Relaxed surfaces of SeNbMo7As (P4mm)

Miller indices refer to the conventional cell with roughly a = 3.2 Å, c = 16.4 Å. A slab's termination, or an adsorbate's site, needn't be the most stable one. Unless it was free, the lattice is the bulk crystal's, which may come from another functional.

A (001) slab (1 As, 7 Mo, 1 Nb and 1 Se atoms), relaxed in r2SCAN+D4 with the first 4 atoms held:
10
Lattice="3.2092 0 0 0 3.2092 0 0 0 28.2134" pbc="T T F"
Mo 1.605 1.605 11.803
Mo 0 0 13.373
Mo 1.605 1.605 14.915
Mo 0 0 16.479
Se 0 0 7.368
Nb 1.605 1.605 8.687
Mo 0 0 10.313
Mo 1.605 1.605 17.998
Mo 0 0 19.544
As 1.605 1.605 20.839
